Relaxed point defects in NaAlS2 (R-3m)

Each is one defect in a periodic cell, named by the atoms that it adds and removes. Nearby atoms may have rearranged, and its site needn't be the most stable one. Unless it was free, the lattice is the bulk crystal's, which may come from another functional.

P in place of one S atom (Al12Na12PS23, charge +1), loosely relaxed in r2SCAN+rVV10:
48
Lattice="-7.0898 2.0466 -6.5024 -1.7724 -7.1633 -6.5024 -8.8622 1.0233 6.5024" pbc="T T T"
Al -8.754 -3.049 -9.73
S -10.594 -2.074 -8.414
S -7.072 -1.868 -8.44
P -8.236 -4.985 -8.318
S -5.943 -4.916 -8.281
Na -8.915 -1.007 -6.551
Na -14.144 -4.094 -6.534
Na -10.542 -4.112 -6.526
Na -3.585 -4.121 -6.474
Na -7.118 -3.863 -6.165
S -15.931 -3.043 -4.694
S -10.745 -0.068 -4.635
S -7.153 -0.07 -4.638
S -3.478 -6.219 -4.497
S -7.047 -6.144 -4.532
S -12.48 -3.136 -4.482
S -8.933 -3.063 -4.492
S -5.269 -3.087 -4.541
Al -5.381 0.913 -3.472
Al -12.236 -5.229 -3.432
Al -9.041 0.884 -3.447
Al -14.283 -1.988 -3.278
Al -12.444 1.02 -3.251
Al -8.824 -5.122 -3.222
Al -5.273 -5.142 -3.216
Al -10.692 -2.074 -3.204
Al -7.074 -2.078 -3.213
Al -3.522 -2.083 -3.23
S -5.286 -1.067 -1.983
S -1.799 -0.93 -1.958
S -10.71 -4.11 -1.908
S -7.082 -4.095 -1.912
S -12.434 -1.048 -1.92
S -8.833 -0.955 -1.946
S -10.544 2.004 -1.923
S -14.158 2.075 -1.928
Na -5.354 -3.125 -0.035
Na -8.878 -3.046 -0.035
Na -14.14 0.007 -0.006
Na -10.627 -0.033 -0.014
Na -6.982 0.003 -0.041
Na -3.591 0.05 -0.03
S -10.637 -2.046 1.926
S -7.088 -2.038 1.897
S -12.386 1.03 1.92
S -8.772 0.985 1.856
Al -8.843 -0.996 3.222
Na -8.857 1.012 6.486

P in place of one S atom (Al12Na12PS23, charge +3), loosely relaxed in r2SCAN+rVV10:
48
Lattice="-7.0898 2.0466 -6.5024 -1.7724 -7.1633 -6.5024 -8.8622 1.0233 6.5024" pbc="T T T"
S -10.544 -4.137 -10.913
Al -8.897 -2.778 -9.911
S -7.177 -2.179 -8.441
S -10.641 -2.027 -8.436
S -5.265 -5.151 -8.26
Na -14.159 -4.044 -6.58
Na -5.369 -1.094 -6.583
Na -8.945 -1.047 -6.563
Na -10.694 -4.047 -6.46
Na -3.546 -4.051 -6.411
Na -12.49 -1.085 -6.436
Na -7.092 -4.03 -6.316
S -15.995 -2.918 -4.69
S -7.234 -0.045 -4.674
S -8.932 -3.058 -4.553
S -10.769 -0.051 -4.601
S -7.086 -6.131 -4.502
S -12.494 -3.089 -4.527
S -5.335 -3.023 -4.504
Al -5.413 1.088 -4.083
Al -9.128 0.914 -3.383
Al -12.377 -5.126 -3.271
Al -7.177 -2.083 -3.278
Al -14.197 -1.975 -3.264
Al -3.543 -2.012 -3.261
Al -8.887 -5.097 -3.218
Al -5.354 -5.092 -3.186
Al -10.711 -2.07 -3.239
Al -12.479 1.042 -3.207
S -1.796 -1.014 -1.958
S -10.679 -4.043 -1.902
S -7.108 -4.032 -1.898
S -12.439 -1.034 -1.907
S -8.794 -0.9 -1.945
S -14.213 2.06 -1.884
S -10.594 2.055 -1.907
P -5.447 1.103 -1.821
S -5.257 -1.043 -1.75
Na -10.717 -6.071 -0.093
Na -8.882 -2.956 -0.072
Na -10.632 0.051 -0.062
Na -7.13 -0.026 0.166
Na -3.451 -0.024 0.17
S -12.407 1.026 1.846
S -10.662 -1.913 1.857
S -8.872 1.064 1.935
S -7.153 -2.02 1.974
Al -8.868 -0.955 3.256

P in place of one S atom (Al12Na12PS23, charge +2, atomic moments summing to 0.5 μB), loosely relaxed in r2SCAN+rVV10:
48
Lattice="-7.0898 2.0466 -6.5024 -1.7724 -7.1633 -6.5024 -8.8622 1.0233 6.5024" pbc="T T T"
S -10.536 -4.174 -10.952
Al -8.797 -2.895 -9.754
P -7.994 -4.981 -8.484
S -10.581 -2.077 -8.399
S -7.076 -1.866 -8.432
S -5.804 -4.902 -8.244
Na -14.171 -4.107 -6.528
Na -10.613 -4.077 -6.495
Na -3.574 -4.11 -6.461
Na -12.453 -1.091 -6.517
Na -8.917 -0.987 -6.544
Na -7.096 -3.811 -6.188
S -7.057 -6.131 -4.56
S -15.975 -3.059 -4.559
S -10.752 -0.064 -4.646
S -7.159 -0.096 -4.64
S -12.495 -3.127 -4.49
S -8.935 -3.068 -4.503
S -5.259 -3.09 -4.519
Al -5.343 0.691 -3.498
Al -12.24 -5.205 -3.412
Al -9.074 0.875 -3.443
Al -12.444 1.033 -3.257
Al -8.831 -5.117 -3.235
Al -5.289 -5.145 -3.22
Al -10.698 -2.072 -3.217
Al -7.091 -2.106 -3.216
Al -3.509 -2.086 -3.223
Al -14.232 -1.959 -3.238
S -5.278 -1.1 -1.955
S -1.794 -0.928 -1.963
S -10.708 -4.097 -1.907
S -7.092 -4.102 -1.905
S -12.419 -1.026 -1.919
S -8.816 -0.945 -1.947
S -10.568 2.017 -1.931
S -14.164 2.082 -1.938
Na -8.886 -3.047 -0.023
Na -14.135 0.006 -0.021
Na -10.608 -0.021 -0.045
Na -6.99 -0.036 -0.021
Na -3.56 0.038 -0.004
Na -15.945 3.06 -0.01
S -10.637 -2.006 1.908
S -7.101 -2.044 1.906
S -12.359 1.01 1.892
S -8.779 1.004 1.851
Al -8.833 -0.969 3.227

P in place of one S atom (Al23Na23PS45, charge -1), relaxed in r2SCAN+rVV10:
92
Lattice="-10.6347 2.0466 -6.5024 -8.8622 -9.2099 0 -10.6347 4.0933 6.5024" pbc="T T T"
Na -10.635 2.042 -6.474
S -21.31 -6.113 -4.625
S -17.68 -6.119 -4.624
S -19.494 -3.077 -4.564
S -15.938 -3.057 -4.589
S -12.402 -3.087 -4.595
S -14.169 0.008 -4.565
S -10.63 -0.049 -4.624
Al -23.038 -5.121 -3.275
Al -15.954 -5.123 -3.274
Al -12.404 -5.12 -3.272
Al -21.268 -2.051 -3.26
Al -17.718 -2.05 -3.258
Al -14.17 -2.045 -3.263
Al -10.633 -2.043 -3.276
Al -15.944 1.028 -3.257
Al -19.496 -5.179 -3.222
Al -12.352 1.056 -3.222
Al -8.915 1.051 -3.219
S -15.906 -7.158 -1.945
S -12.392 -7.164 -1.946
S -24.825 -4.088 -1.947
S -21.304 -4.058 -1.947
S -17.692 -4.061 -1.944
S -14.174 -4.104 -1.949
S -10.631 -4.106 -1.948
S -12.416 -1.067 -1.944
S -8.849 -1.074 -1.942
S -23.052 -1.012 -1.943
S -19.5 -1.017 -1.932
S -15.948 -1.014 -1.933
S -5.311 -1.029 -1.932
S -17.734 2.046 -1.931
P -10.634 2.046 -1.913
S -14.225 2.066 -1.942
Na -17.732 -6.146 -0.025
Na -14.173 -6.137 -0.01
Na -10.63 -6.133 -0.003
Na -7.083 -6.137 -0.001
Na -26.588 -3.081 -0.007
Na -23.044 -3.08 -0.018
Na -19.492 -3.094 -0.029
Na -15.94 -3.072 -0.018
Na -12.4 -3.07 -0.017
Na -8.866 -3.087 -0.002
Na -5.313 -3.058 0.004
Na -24.822 -0.007 -0.005
Na -21.272 -0.007 -0.008
Na -17.72 -0.009 -0.016
Na -14.16 0.02 -0.024
Na -10.637 0.01 -0.02
Na -7.11 0.01 -0.027
Na -3.545 0.001 -0.004
Na -23.052 3.066 0
Na -19.494 3.064 0.001
Na -15.962 3.075 -0.001
Na -12.398 3.065 -0.026
S -19.497 -5.115 1.935
S -15.962 -5.116 1.92
S -12.42 -5.101 1.913
S -24.795 -2.053 1.907
S -21.258 -2.06 1.911
S -17.723 -2.055 1.917
S -14.183 -2.04 1.918
S -10.636 -2.042 1.926
S -7.092 -2.042 1.923
S -19.486 1.001 1.912
S -15.949 1.018 1.924
S -12.414 1.022 1.938
S -8.865 1.02 1.936
S -5.339 1.026 1.912
S -17.729 4.091 1.94
S -14.173 4.086 1.923
Al -24.815 -4.092 3.241
Al -21.264 -4.095 3.246
Al -17.727 -4.096 3.245
Al -14.183 -4.094 3.236
Al -19.495 -1.027 3.239
Al -15.955 -1.026 3.242
Al -12.41 -1.021 3.247
Al -17.73 2.045 3.244
Al -14.181 2.047 3.25
Al -10.635 2.046 3.247
Al -7.093 2.042 3.244
Al -8.862 -1.023 3.25
S -19.49 -3.069 4.568
S -15.95 -3.073 4.556
S -17.715 -0.014 4.563
S -14.187 -0.003 4.569
S -10.64 -0.002 4.567
S -12.404 3.069 4.569
S -8.864 3.07 4.567

P in place of one S atom (Al23Na23PS45, atomic moments summing to 0.5 μB), relaxed in r2SCAN+rVV10:
92
Lattice="-10.6347 2.0466 -6.5024 -8.8622 -9.2099 0 -10.6347 4.0933 6.5024" pbc="T T T"
S -21.29 -6.135 -4.624
S -17.717 -6.132 -4.593
S -19.497 -3.069 -4.572
S -15.955 -3.069 -4.574
S -12.411 -3.071 -4.581
S -14.203 -0.011 -4.616
S -10.645 -0.021 -4.633
Al -12.439 1.003 -3.388
Al -14.186 -8.183 -3.252
Al -23.039 -5.1 -3.265
Al -19.528 -5.116 -3.258
Al -15.966 -5.118 -3.252
Al -12.407 -5.114 -3.255
Al -10.624 -2.053 -3.271
Al -21.273 -2.036 -3.258
Al -17.725 -2.045 -3.256
Al -14.177 -2.049 -3.266
Al -15.949 1.031 -3.265
Al -8.887 0.996 -3.271
S -21.293 -4.055 -1.951
S -8.85 -1.058 -1.956
S -12.375 -0.984 -1.963
S -14.124 2.055 -1.959
S -12.409 -7.153 -1.936
S -15.955 -7.147 -1.927
S -24.809 -4.089 -1.932
S -17.715 -4.084 -1.927
S -14.173 -4.078 -1.937
S -10.634 -4.089 -1.942
S -23.047 -1.009 -1.938
S -19.49 -1.019 -1.935
S -15.932 -1.011 -1.945
S -5.322 -1.021 -1.937
S -17.7 2.045 -1.924
P -10.549 2.101 -1.888
Na -14.175 -6.129 -0.004
Na -10.632 -6.123 -0.009
Na -7.087 -6.136 -0.012
Na -26.586 -3.063 -0.001
Na -23.045 -3.066 -0.002
Na -19.498 -3.076 -0.007
Na -15.948 -3.063 -0.005
Na -12.401 -3.056 -0.021
Na -8.859 -3.073 -0.005
Na -5.341 -3.079 -0.017
Na -24.822 -0.003 -0.006
Na -21.272 -0.004 -0.007
Na -17.715 -0.01 -0.006
Na -14.156 0.013 -0.008
Na -10.596 0.006 0.022
Na -7.102 0.012 -0.013
Na -3.557 0.011 -0.029
Na -23.05 3.054 -0.035
Na -19.485 3.066 -0.012
Na -15.936 3.071 -0.003
Na -12.389 3.098 0.022
Na -17.688 -6.111 0.076
S -15.94 -5.109 1.939
S -12.41 -5.106 1.916
S -24.818 -2.042 1.934
S -21.27 -2.045 1.926
S -17.721 -2.048 1.924
S -14.175 -2.04 1.92
S -10.63 -2.042 1.929
S -7.088 -2.042 1.928
S -19.494 1.015 1.91
S -15.945 1.026 1.923
S -12.402 1.029 1.941
S -5.316 1.027 1.928
S -17.727 4.094 1.928
S -14.179 4.099 1.934
S -19.49 -5.104 1.951
S -8.843 1.025 1.954
Al -14.173 -4.084 3.247
Al -19.494 -1.023 3.24
Al -15.949 -1.023 3.241
Al -12.407 -1.015 3.247
Al -17.722 2.04 3.24
Al -21.267 -4.086 3.256
Al -17.721 -4.085 3.258
Al -8.855 -1.021 3.255
Al -14.176 2.052 3.252
Al -10.629 2.052 3.257
Al -7.081 2.053 3.261
S -19.497 -3.056 4.572
S -15.947 -3.064 4.567
S -17.722 -0.007 4.557
S -14.186 0.003 4.567
S -10.628 0.001 4.57
S -12.405 3.077 4.574
S -8.855 3.076 4.576
Na -19.487 -5.101 6.494
